Relaxed structures from a DFT study of Y on Cu's site at the 1/2⟨110⟩ 60° dislocation in Cu (Fm-3m)

They can include metastable forms and reference structures, such as a clean host or a free molecule. Learned potentials proposed many of the starting structures, and made any amorphous part.

The defect in the dipole's cell (Cu629Y), relaxed in PBEsol with the first 423 atoms held:
630
Lattice="38.3183 0 -0.6299 1.134 24.7042 0.6525 0 0 7.559" pbc="T T T"
Cu 37.302 9.267 -0.253
Cu 34.447 11.239 -0.177
Cu 25.798 4.902 -0.086
Cu 21.376 4.965 -0.121
Cu 16.905 5.121 -0.135
Cu 22.924 6.986 -0.073
Cu 27.272 6.958 -0.053
Cu 31.613 7.018 -0.056
Cu 18.603 7.118 -0.092
Cu 35.933 7.139 -0.117
Cu 33.022 9.123 -0.106
Cu 36.321 1.027 0.007
Cu 33.232 2.956 -0.027
Cu 37.722 3.107 0.033
Cu 30.205 4.933 -0.049
Cu 34.618 5.036 -0.019
Cu 24.434 9.028 -0.037
Cu 28.729 9.04 -0.048
Cu 20.152 9.137 -0.045
Cu 1.882 7.311 0.271
Cu 36.044 23.65 0.636
Cu 2.519 1.179 0.718
Cu 0.779 5.183 0.729
Cu 37.773 19.651 0.664
Cu 39.147 21.733 0.676
Cu 3.948 3.23 0.837
Cu 36.519 17.538 0.844
Cu 7.054 1.239 0.867
Cu 38.01 13.446 0.908
Cu 16.083 1.089 0.986
Cu 11.574 1.232 0.953
Cu 8.514 3.272 1.002
Cu 5.376 5.264 1.049
Cu 36.582 11.314 0.997
Cu 17.604 3.058 1.067
Cu 13.071 3.241 1.051
Cu 19.151 5.034 1.129
Cu 14.624 5.216 1.125
Cu 9.965 5.306 1.124
Cu 38.073 7.225 1.056
Cu 35.164 9.186 1.094
Cu 34.068 0.947 1.237
Cu 23.59 4.921 1.154
Cu 28.002 4.907 1.194
Cu 32.408 4.977 1.225
Cu 20.756 7.04 1.176
Cu 25.098 6.959 1.198
Cu 29.444 6.98 1.209
Cu 33.777 7.071 1.185
Cu 16.478 7.215 1.163
Cu 8.213 7.37 1.197
Cu 12.332 7.409 1.169
Cu 26.582 9.021 1.222
Cu 22.288 9.067 1.22
Cu 30.876 9.075 1.191
Cu 18.027 9.23 1.212
Cu 13.807 9.441 1.219
Cu 9.595 9.493 1.25
Cu 32.311 11.181 1.15
Cu 35.471 3.026 1.258
Cu 36.843 5.107 1.274
Cu 5.38 9.435 1.33
Cu 19.519 11.247 1.256
Cu 6.79 11.538 1.327
Cu 15.279 11.455 1.26
Cu 11.032 11.574 1.276
Cu 16.753 13.47 1.3
Cu 8.23 13.638 1.325
Cu 12.496 13.624 1.302
Cu 9.696 15.72 1.333
Cu 13.987 15.659 1.337
Cu 6.839 17.767 1.347
Cu 3.883 19.775 1.335
Cu 2.234 23.81 1.326
Cu 4.005 7.338 1.35
Cu 2.533 11.462 1.442
Cu 3.964 13.57 1.393
Cu 1.111 15.571 1.445
Cu 5.401 15.675 1.358
Cu 2.503 17.683 1.365
Cu 15.524 17.684 1.382
Cu 11.186 17.778 1.36
Cu 8.288 19.837 1.367
Cu 12.703 19.811 1.406
Cu 5.296 21.849 1.355
Cu 9.753 21.882 1.421
Cu 6.732 23.905 1.412
Cu 1.119 9.351 1.524
Cu 14.21 21.822 1.469
Cu 15.713 23.815 1.548
Cu 11.227 23.913 1.505
Cu 0.26 1.11 1.93
Cu 36.899 21.653 1.904
Cu 38.3 23.733 1.927
Cu 1.669 3.186 1.986
Cu 38.663 17.619 2.031
Cu 4.785 1.219 2.052
Cu 9.318 1.248 2.18
Cu 13.827 1.177 2.232
Cu 6.231 3.251 2.2
Cu 3.078 5.236 2.17
Cu 38.716 11.397 2.162
Cu 37.29 15.494 2.156
Cu 15.343 3.156 2.32
Cu 10.794 3.279 2.294
Cu 37.302 9.267 2.267
Cu 34.447 11.239 2.343
Cu 35.876 13.363 2.262
Cu 25.798 4.902 2.434
Cu 21.376 4.965 2.399
Cu 16.905 5.121 2.384
Cu 7.662 5.286 2.365
Cu 12.299 5.29 2.387
Cu 22.924 6.986 2.447
Cu 18.603 7.118 2.427
Cu 35.933 7.139 2.403
Cu 14.389 7.326 2.424
Cu 10.282 7.41 2.438
Cu 33.022 9.123 2.414
Cu 36.321 1.027 2.526
Cu 33.232 2.956 2.492
Cu 30.205 4.933 2.47
Cu 34.618 5.036 2.501
Cu 27.272 6.958 2.466
Cu 31.613 7.018 2.463
Cu 6.117 7.343 2.503
Cu 24.434 9.028 2.483
Cu 28.729 9.04 2.472
Cu 20.152 9.137 2.475
Cu 15.915 9.339 2.473
Cu 7.49 9.461 2.54
Cu 11.7 9.499 2.49
Cu 17.398 11.351 2.517
Cu 13.156 11.537 2.525
Cu 37.722 3.107 2.552
Cu 4.665 11.505 2.634
Cu 8.911 11.566 2.556
Cu 6.098 13.609 2.611
Cu 10.362 13.648 2.569
Cu 14.627 13.561 2.56
Cu 16.121 15.583 2.602
Cu 7.548 15.706 2.6
Cu 11.843 15.705 2.593
Cu 4.669 17.732 2.61
Cu 13.359 17.744 2.632
Cu 9.011 17.784 2.611
Cu 1.675 19.72 2.579
Cu 6.086 19.815 2.609
Cu 10.493 19.836 2.647
Cu 3.066 21.799 2.589
Cu 7.524 21.876 2.647
Cu 4.482 23.87 2.623
Cu 3.256 9.406 2.669
Cu 1.828 13.517 2.715
Cu 3.254 15.63 2.651
Cu 14.919 19.76 2.68
Cu 16.449 21.751 2.742
Cu 11.98 21.866 2.709
Cu 8.982 23.918 2.724
Cu 1.882 7.311 2.79
Cu 13.468 23.881 2.791
Cu 2.519 1.179 3.238
Cu 0.779 5.183 3.249
Cu 37.773 19.651 3.183
Cu 39.147 21.733 3.195
Cu 36.044 23.65 3.156
Cu 7.054 1.239 3.387
Cu 3.948 3.23 3.357
Cu 38.01 13.446 3.427
Cu 36.519 17.538 3.364
Cu 16.083 1.089 3.505
Cu 11.574 1.232 3.472
Cu 8.514 3.272 3.521
Cu 36.582 11.314 3.517
Cu 17.604 3.058 3.587
Cu 13.071 3.241 3.571
Cu 19.151 5.034 3.649
Cu 14.624 5.216 3.644
Cu 5.376 5.264 3.569
Cu 9.965 5.306 3.644
Cu 38.073 7.225 3.576
Cu 35.164 9.186 3.614
Cu 23.59 4.921 3.674
Cu 28.002 4.907 3.713
Cu 32.408 4.977 3.744
Cu 20.756 7.04 3.696
Cu 25.098 6.959 3.718
Cu 29.444 6.98 3.729
Cu 33.777 7.071 3.705
Cu 16.478 7.215 3.683
Cu 8.213 7.37 3.717
Cu 12.332 7.409 3.689
Cu 26.582 9.021 3.741
Cu 22.288 9.067 3.739
Cu 30.876 9.075 3.711
Cu 18.027 9.23 3.732
Cu 13.807 9.441 3.739
Cu 32.311 11.181 3.669
Cu 34.068 0.947 3.757
Cu 35.471 3.026 3.777
Cu 36.843 5.107 3.793
Cu 5.38 9.435 3.849
Cu 9.595 9.493 3.769
Cu 19.519 11.247 3.776
Cu 6.79 11.538 3.847
Cu 15.279 11.455 3.779
Cu 11.032 11.574 3.796
Cu 16.753 13.47 3.819
Cu 8.23 13.638 3.844
Cu 12.496 13.624 3.822
Cu 2.234 23.81 3.846
Cu 4.005 7.338 3.87
Cu 3.964 13.57 3.913
Cu 5.401 15.675 3.878
Cu 9.696 15.72 3.853
Cu 13.987 15.659 3.857
Cu 2.503 17.683 3.885
Cu 15.524 17.684 3.902
Cu 6.839 17.767 3.866
Cu 11.186 17.778 3.88
Cu 3.883 19.775 3.854
Cu 8.288 19.837 3.887
Cu 12.703 19.811 3.925
Cu 5.296 21.849 3.875
Cu 9.753 21.882 3.941
Cu 6.732 23.905 3.932
Cu 1.119 9.351 4.043
Cu 2.533 11.462 3.961
Cu 1.111 15.571 3.965
Cu 14.21 21.822 3.989
Cu 11.227 23.913 4.024
Cu 15.713 23.815 4.068
Cu 0.26 1.11 4.449
Cu 36.899 21.653 4.424
Cu 38.3 23.733 4.447
Cu 1.669 3.186 4.505
Cu 38.663 17.619 4.55
Cu 4.785 1.219 4.571
Cu 9.318 1.248 4.7
Cu 6.231 3.251 4.719
Cu 3.078 5.236 4.69
Cu 38.716 11.397 4.681
Cu 37.29 15.494 4.676
Cu 13.827 1.177 4.751
Cu 15.343 3.156 4.84
Cu 10.794 3.279 4.814
Cu 37.302 9.267 4.786
Cu 35.876 13.363 4.781
Cu 21.376 4.965 4.919
Cu 16.905 5.121 4.904
Cu 7.662 5.286 4.885
Cu 12.299 5.29 4.907
Cu 18.603 7.118 4.947
Cu 35.933 7.139 4.922
Cu 14.389 7.326 4.943
Cu 33.022 9.123 4.934
Cu 34.447 11.239 4.862
Cu 36.321 1.027 5.046
Cu 33.232 2.956 5.012
Cu 25.798 4.902 4.953
Cu 30.205 4.933 4.99
Cu 34.618 5.036 5.02
Cu 22.924 6.986 4.966
Cu 27.272 6.958 4.986
Cu 31.613 7.018 4.983
Cu 6.117 7.343 5.022
Cu 10.282 7.41 4.958
Cu 24.434 9.028 5.003
Cu 28.729 9.04 4.992
Cu 20.152 9.137 4.994
Cu 15.915 9.339 4.992
Cu 11.7 9.499 5.01
Cu 17.398 11.351 5.037
Cu 13.156 11.537 5.045
Cu 37.722 3.107 5.072
Cu 7.49 9.461 5.06
Cu 8.911 11.566 5.076
Cu 6.098 13.609 5.131
Cu 10.362 13.648 5.089
Cu 14.627 13.561 5.08
Cu 16.121 15.583 5.122
Cu 7.548 15.706 5.12
Cu 11.843 15.705 5.113
Cu 4.669 17.732 5.129
Cu 9.011 17.784 5.13
Cu 1.675 19.72 5.099
Cu 6.086 19.815 5.129
Cu 3.066 21.799 5.109
Cu 4.482 23.87 5.142
Cu 3.256 9.406 5.188
Cu 4.665 11.505 5.153
Cu 1.828 13.517 5.234
Cu 3.254 15.63 5.17
Cu 13.359 17.744 5.151
Cu 10.493 19.836 5.167
Cu 14.919 19.76 5.199
Cu 7.524 21.876 5.167
Cu 11.98 21.866 5.229
Cu 8.982 23.918 5.244
Cu 1.882 7.311 5.31
Cu 16.449 21.751 5.262
Cu 13.468 23.881 5.311
Cu 37.773 19.651 5.703
Cu 39.147 21.733 5.715
Cu 36.044 23.65 5.675
Cu 2.519 1.179 5.758
Cu 0.779 5.183 5.768
Cu 7.054 1.239 5.907
Cu 3.948 3.23 5.877
Cu 38.01 13.446 5.947
Cu 36.519 17.538 5.883
Cu 16.083 1.089 6.025
Cu 11.574 1.232 5.992
Cu 8.514 3.272 6.041
Cu 36.582 11.314 6.036
Cu 17.604 3.058 6.107
Cu 13.071 3.241 6.09
Cu 5.376 5.264 6.088
Cu 38.073 7.225 6.096
Cu 35.164 9.186 6.133
Cu 23.59 4.921 6.194
Cu 28.002 4.907 6.233
Cu 19.151 5.034 6.168
Cu 14.624 5.216 6.164
Cu 9.965 5.306 6.164
Cu 20.756 7.04 6.215
Cu 25.098 6.959 6.237
Cu 29.444 6.98 6.249
Cu 33.777 7.071 6.224
Cu 16.478 7.215 6.202
Cu 8.213 7.37 6.236
Cu 12.332 7.409 6.209
Cu 30.876 9.075 6.231
Cu 32.311 11.181 6.189
Cu 34.068 0.947 6.277
Cu 35.471 3.026 6.297
Cu 32.408 4.977 6.264
Cu 36.843 5.107 6.313
Cu 26.582 9.021 6.261
Cu 22.288 9.067 6.259
Cu 18.027 9.23 6.251
Cu 13.807 9.441 6.258
Cu 9.595 9.493 6.289
Cu 19.519 11.247 6.296
Cu 15.279 11.455 6.299
Cu 11.032 11.574 6.316
Cu 16.753 13.47 6.339
Cu 12.496 13.624 6.342
Cu 4.005 7.338 6.389
Cu 5.38 9.435 6.369
Cu 6.79 11.538 6.367
Cu 3.964 13.57 6.433
Cu 8.23 13.638 6.364
Cu 5.401 15.675 6.397
Cu 9.696 15.72 6.373
Cu 13.987 15.659 6.377
Cu 2.503 17.683 6.404
Cu 15.524 17.684 6.422
Cu 6.839 17.767 6.386
Cu 11.186 17.778 6.4
Cu 3.883 19.775 6.374
Cu 8.288 19.837 6.406
Cu 12.703 19.811 6.445
Cu 5.296 21.849 6.395
Cu 2.234 23.81 6.365
Cu 2.533 11.462 6.481
Cu 1.111 15.571 6.484
Cu 14.21 21.822 6.509
Cu 9.753 21.882 6.461
Cu 6.732 23.905 6.452
Cu 11.227 23.913 6.544
Cu 1.119 9.351 6.563
Cu 15.713 23.815 6.588
Cu 36.899 21.653 6.944
Cu 0.26 1.11 6.969
Cu 1.669 3.186 7.025
Cu 38.3 23.733 6.966
Cu 4.785 1.219 7.091
Cu 38.663 17.619 7.07
Cu 9.318 1.248 7.22
Cu 6.231 3.251 7.239
Cu 3.078 5.236 7.209
Cu 38.716 11.397 7.201
Cu 37.29 15.494 7.196
Cu 13.827 1.177 7.271
Cu 10.794 3.279 7.334
Cu 35.876 13.363 7.301
Cu 15.343 3.156 7.359
Cu 7.662 5.286 7.405
Cu 12.299 5.29 7.426
Cu 6.117 7.343 7.542
Cu 14.389 7.326 7.463
Cu 10.282 7.41 7.478
Cu 15.915 9.339 7.512
Cu 11.7 9.499 7.53
Cu 7.49 9.461 7.58
Cu 17.398 11.351 7.556
Cu 13.156 11.537 7.565
Cu 8.911 11.566 7.595
Cu 10.362 13.648 7.61
Cu 14.627 13.561 7.599
Cu 16.121 15.583 7.641
Cu 7.548 15.706 7.64
Cu 11.843 15.705 7.633
Cu 4.669 17.732 7.649
Cu 1.675 19.72 7.619
Cu 6.086 19.815 7.648
Cu 3.066 21.799 7.628
Cu 3.256 9.406 7.708
Cu 4.665 11.505 7.673
Cu 6.098 13.609 7.651
Cu 3.254 15.63 7.69
Cu 13.359 17.744 7.671
Cu 9.011 17.784 7.651
Cu 10.493 19.836 7.686
Cu 14.919 19.76 7.72
Cu 7.524 21.876 7.688
Cu 11.98 21.866 7.75
Cu 4.482 23.87 7.662
Cu 1.828 13.517 7.754
Cu 16.449 21.751 7.781
Cu 8.982 23.918 7.763
Cu 13.468 23.881 7.83
Cu 18.33 1.004 -0.263
Cu 22.819 0.873 -0.228
Cu 19.846 2.981 -0.185
Cu 27.318 0.822 -0.139
Cu 31.822 0.891 -0.05
Cu 24.318 2.873 -0.14
Cu 28.771 2.87 -0.077
Cu 30.181 11.134 -0.064
Cu 31.616 13.238 -0.095
Cu 25.91 11.067 -0.016
Cu 21.64 11.163 -0.004
Cu 27.375 13.117 -0.007
Cu 23.106 13.184 0.028
Cu 28.801 15.247 0.008
Cu 30.192 17.383 0.012
Cu 24.567 15.179 0.055
Cu 20.368 15.395 0.083
Cu 26.044 17.1 0.135
Cu 21.919 17.422 0.128
Cu 23.758 19.464 0.211
Cu 28.793 19.471 0.242
Cu 25.398 21.547 0.341
Cu 22.442 23.578 0.327
Cu 30.123 21.517 0.423
Cu 26.976 23.495 0.407
Cu 33.268 19.519 0.466
Cu 31.535 23.543 0.548
Cu 34.647 21.579 0.601
Cu 20.572 0.931 1.008
Cu 35.161 15.406 0.997
Cu 25.069 0.821 1.074
Cu 22.081 2.924 1.087
Cu 33.746 13.289 1.09
Cu 32.285 17.398 1.144
Cu 29.556 0.832 1.169
Cu 26.545 2.853 1.15
Cu 30.997 2.899 1.211
Cu 28.052 11.079 1.224
Cu 29.494 13.194 1.221
Cu 30.909 15.304 1.202
Cu 23.771 11.1 1.253
Cu 25.239 13.124 1.275
Cu 20.992 13.277 1.296
Cu 26.712 15.127 1.313
Cu 22.475 15.303 1.334
Cu 18.251 15.488 1.345
Cu 28.085 17.388 1.318
Cu 23.997 17.335 1.372
Cu 19.812 17.51 1.393
Cu 17.117 19.683 1.428
Cu 26.191 19.383 1.514
Cu 21.538 19.527 1.45
Cu 23.142 21.527 1.52
Cu 18.671 21.672 1.493
Cu 30.989 19.483 1.576
Cu 27.723 21.414 1.564
Cu 24.681 23.551 1.633
Cu 20.193 23.653 1.573
Cu 29.221 23.476 1.732
Cu 32.371 21.521 1.781
Cu 35.545 19.577 1.863
Cu 33.783 23.58 1.862
Cu 34.401 17.445 2.228
Cu 22.806 0.899 2.286
Cu 18.329 1.005 2.257
Cu 19.846 2.982 2.336
Cu 27.307 0.802 2.378
Cu 24.319 2.872 2.379
Cu 28.767 2.861 2.441
Cu 31.617 13.24 2.423
Cu 33.033 15.338 2.369
Cu 31.807 0.878 2.468
Cu 25.911 11.071 2.503
Cu 30.182 11.13 2.455
Cu 21.64 11.165 2.515
Cu 27.383 13.108 2.514
Cu 23.11 13.191 2.548
Cu 28.802 15.285 2.517
Cu 30.171 17.4 2.535
Cu 18.875 13.369 2.56
Cu 24.58 15.208 2.576
Cu 20.368 15.393 2.602
Cu 26.049 17.208 2.61
Cu 21.924 17.422 2.647
Cu 17.677 17.596 2.649
Cu 28.625 19.447 2.734
Cu 23.835 19.46 2.691
Cu 19.315 19.603 2.696
Cu 25.424 21.459 2.798
Cu 20.898 21.594 2.761
Cu 22.431 23.587 2.845
Cu 17.952 23.735 2.823
Cu 30.044 21.467 2.937
Cu 26.957 23.456 2.929
Cu 33.289 19.515 2.981
Cu 34.649 21.579 3.119
Cu 31.498 23.514 3.065
Cu 20.572 0.929 3.531
Cu 35.161 15.407 3.518
Cu 25.068 0.826 3.592
Cu 22.082 2.922 3.614
Cu 33.746 13.289 3.61
Cu 29.552 0.828 3.687
Cu 26.544 2.855 3.667
Cu 30.995 2.898 3.727
Cu 28.052 11.079 3.748
Cu 29.495 13.194 3.732
Cu 30.911 15.301 3.715
Cu 32.292 17.39 3.655
Cu 23.771 11.101 3.772
Cu 25.239 13.128 3.793
Cu 20.993 13.277 3.815
Cu 26.711 15.141 3.796
Cu 22.476 15.304 3.852
Cu 18.251 15.488 3.864
Cu 23.996 17.337 3.899
Cu 28.089 17.374 3.87
Cu 19.812 17.509 3.91
Cu 26.166 19.343 3.861
Cu 21.539 19.525 3.944
Cu 17.117 19.683 3.953
Cu 23.138 21.533 4.017
Cu 18.67 21.672 4.014
Cu 31.02 19.476 4.06
Cu 27.702 21.385 4.138
Cu 24.668 23.579 4.104
Cu 20.194 23.652 4.095
Cu 32.388 21.522 4.292
Cu 29.211 23.466 4.252
Cu 35.543 19.578 4.385
Cu 33.79 23.582 4.377
Cu 34.401 17.447 4.749
Cu 22.817 0.876 4.812
Cu 18.33 1.004 4.777
Cu 27.308 0.819 4.895
Cu 24.318 2.874 4.899
Cu 19.846 2.98 4.855
Cu 31.616 13.238 4.944
Cu 33.031 15.337 4.89
Cu 31.823 0.89 4.985
Cu 28.769 2.868 4.959
Cu 25.91 11.068 5.022
Cu 30.181 11.134 4.975
Cu 21.64 11.163 5.034
Cu 27.375 13.121 5.029
Cu 28.804 15.247 5.025
Cu 30.203 17.371 5.042
Cu 23.107 13.186 5.067
Cu 18.875 13.369 5.079
Cu 24.568 15.185 5.096
Cu 20.368 15.394 5.121
Cu 26.046 17.122 5.09
Cu 21.918 17.422 5.168
Cu 17.678 17.595 5.168
Cu 28.823 19.444 5.236
Cu 23.755 19.465 5.179
Cu 19.333 19.603 5.216
Cu 25.362 21.579 5.248
Cu 20.909 21.591 5.282
Cu 17.954 23.734 5.343
Cu 30.139 21.506 5.446
Cu 26.959 23.488 5.447
Cu 22.441 23.577 5.371
Cu 33.277 19.517 5.503
Cu 34.651 21.579 5.639
Cu 31.541 23.54 5.579
Cu 20.574 0.928 6.05
Cu 35.161 15.407 6.038
Cu 25.069 0.83 6.113
Cu 22.084 2.917 6.131
Cu 33.745 13.29 6.13
Cu 29.591 0.87 6.208
Cu 26.545 2.857 6.189
Cu 31.007 2.913 6.249
Cu 30.905 15.297 6.241
Cu 32.294 17.391 6.181
Cu 23.771 11.1 6.291
Cu 28.05 11.083 6.264
Cu 25.24 13.121 6.313
Cu 29.491 13.192 6.256
Cu 20.989 13.272 6.335
Cu 26.706 15.14 6.332
Cu 22.468 15.297 6.372
Cu 18.252 15.488 6.384
Cu 24.003 17.332 6.415
Cu 28.133 17.287 6.361
Cu 19.811 17.509 6.431
Y 26.302 19.424 6.466
Cu 21.554 19.526 6.477
Cu 17.122 19.683 6.47
Cu 18.672 21.672 6.533
Cu 31.016 19.481 6.603
Cu 23.176 21.514 6.551
Cu 27.939 21.575 6.638
Cu 20.197 23.651 6.614
Cu 24.692 23.544 6.655
Cu 32.392 21.53 6.816
Cu 29.312 23.565 6.774
Cu 35.538 19.578 6.905
Cu 33.794 23.586 6.9
Cu 34.401 17.448 7.271
Cu 33.031 15.339 7.41
Cu 18.875 13.37 7.599
Cu 17.678 17.596 7.689
Cu 19.333 19.603 7.735
Cu 20.91 21.591 7.798
Cu 17.954 23.735 7.862
